Relaxed crystal structures

HfZr2N4 (R-3m), relaxed in r2SCAN:
{"group": "R-3m", "cell": {"a": 3.415, "c": 25.423}, "sites": [["Hf", "3a", 0, 0, 0], ["Zr", "6c", 0, 0, 0.2222], ["N", "6c", 0, 0, 0.3776], ["N", "6c", 0, 0, 0.1321]]}

Hf2ZrN4 (R-3m), relaxed in HSE06:
{"group": "R-3m", "cell": {"a": 3.408, "c": 25.133}, "sites": [["Zr", "3a", 0, 0, 0], ["Hf", "6c", 0, 0, 0.2216], ["N", "6c", 0, 0, 0.3784], ["N", "6c", 0, 0, 0.1321]]}

Hf3N4 (Cmcm), relaxed in HSE06:
{"group": "Cmcm", "cell": {"a": 3.09, "b": 10.336, "c": 10.401}, "sites": [["Hf", "8f", 0, 0.3686, 0.0734], ["Hf", "4c", 0, 0.1159, 0.25], ["N", "4a", 0, 0, 0], ["N", "4c", 0, 0.4744, 0.25], ["N", "8f", 0, 0.2708, 0.6214]]}

Hf5Zr7N16 (Amm2), relaxed in HSE06:
{"group": "Amm2", "cell": {"a": 20.825, "b": 3.107, "c": 10.387}, "sites": [["Hf", "2a", 0, 0, 0.116], ["Hf", "4c", 0.0881, 0, 0.3691], ["Hf", "4c", 0.1606, 0, 0.6325], ["Zr", "4c", 0.2489, 0, 0.8866], ["Zr", "4c", 0.3377, 0, 0.6333], ["Zr", "4c", 0.4112, 0, 0.3696], ["Zr", "2b", 0.5, 0, 0.1161], ["N", "2a", 0, 0, 0.4758], ["N", "4c", 0.0641, 0, 0.7303], ["N", "4c", 0.1245, 0, 0.0006], ["N", "4c", 0.1844, 0, 0.2706], ["N", "4c", 0.2488, 0, 0.5267], ["N", "4c", 0.3135, 0, 0.2718], ["N", "4c", 0.3744, 0, 0.0015], ["N", "4c", 0.4355, 0, 0.7313], ["N", "2b", 0.5, 0, 0.4764]]}

Zr3N4 (Cmmm), relaxed in r2SCAN:
{"group": "Cmmm", "cell": {"a": 6.529, "b": 8.857, "c": 3.267}, "sites": [["Zr", "2b", 0.5, 0, 0], ["Zr", "4f", 0.25, 0.25, 0.5], ["N", "4h", 0.2805, 0, 0.5], ["N", "4i", 0, 0.2543, 0]]}

Hf3Zr3N8 (Pmmn), relaxed in HSE06:
{"group": "Pmmn", "origin": 2, "cell": {"a": 3.104, "b": 10.413, "c": 10.382}, "sites": [["Hf", "4e", 0.25, 0.0729, 0.118], ["Hf", "2a", 0.25, 0.25, 0.8668], ["Zr", "4e", 0.25, 0.5735, 0.3814], ["Zr", "2b", 0.25, 0.75, 0.6367], ["N", "4e", 0.25, -0.0016, 0.7509], ["N", "2a", 0.25, 0.25, 0.2228], ["N", "2b", 0.25, 0.75, 0.2731], ["N", "4e", 0.25, 0.6211, 0.0206], ["N", "4e", 0.25, 0.1216, 0.4798]]}

Hf11Zr7N24 (Amm2), relaxed in HSE06:
{"group": "Amm2", "cell": {"a": 31.226, "b": 3.101, "c": 10.37}, "sites": [["Hf", "2a", 0, 0, 0.116], ["Hf", "4c", 0.0587, 0, 0.3689], ["Hf", "4c", 0.1074, 0, 0.6319], ["Hf", "4c", 0.166, 0, 0.8851], ["Hf", "4c", 0.2249, 0, 0.6324], ["Hf", "4c", 0.2734, 0, 0.3691], ["Zr", "4c", 0.3323, 0, 0.1151], ["Zr", "4c", 0.3916, 0, 0.3681], ["Zr", "4c", 0.4408, 0, 0.6317], ["Zr", "2b", 0.5, 0, 0.885], ["N", "2a", 0, 0, 0.4754], ["N", "4c", 0.0428, 0, 0.7299], ["N", "4c", 0.0831, 0, 0.0003], ["N", "4c", 0.1233, 0, 0.271], ["N", "4c", 0.1661, 0, 0.5257], ["N", "4c", 0.2088, 0, 0.2714], ["N", "4c", 0.2493, 0, 0.0011], ["N", "4c", 0.2893, 0, 0.7308], ["N", "4c", 0.3323, 0, 0.4745], ["N", "4c", 0.3754, 0, 0.7294], ["N", "4c", 0.4162, 0, -0.0002], ["N", "4c", 0.4569, 0, 0.2702], ["N", "2b", 0.5, 0, 0.5251]]}

HfZr2N4 (C2/m), relaxed in HSE06:
{"group": "C2/m", "cell": {"a": 10.395, "b": 3.11, "c": 10.409, "beta": 90.08}, "sites": [["Hf", "4i", 0.3682, 0, 0.072], ["Zr", "4i", 0.1144, 0, 0.2491], ["Zr", "4i", 0.368, 0, 0.4265], ["N", "2a", 0, 0, 0], ["N", "2c", 0, 0, 0.5], ["N", "4i", 0.4746, 0, 0.2487], ["N", "4i", 0.7304, 0, 0.1202], ["N", "4i", 0.7296, 0, 0.3781]]}
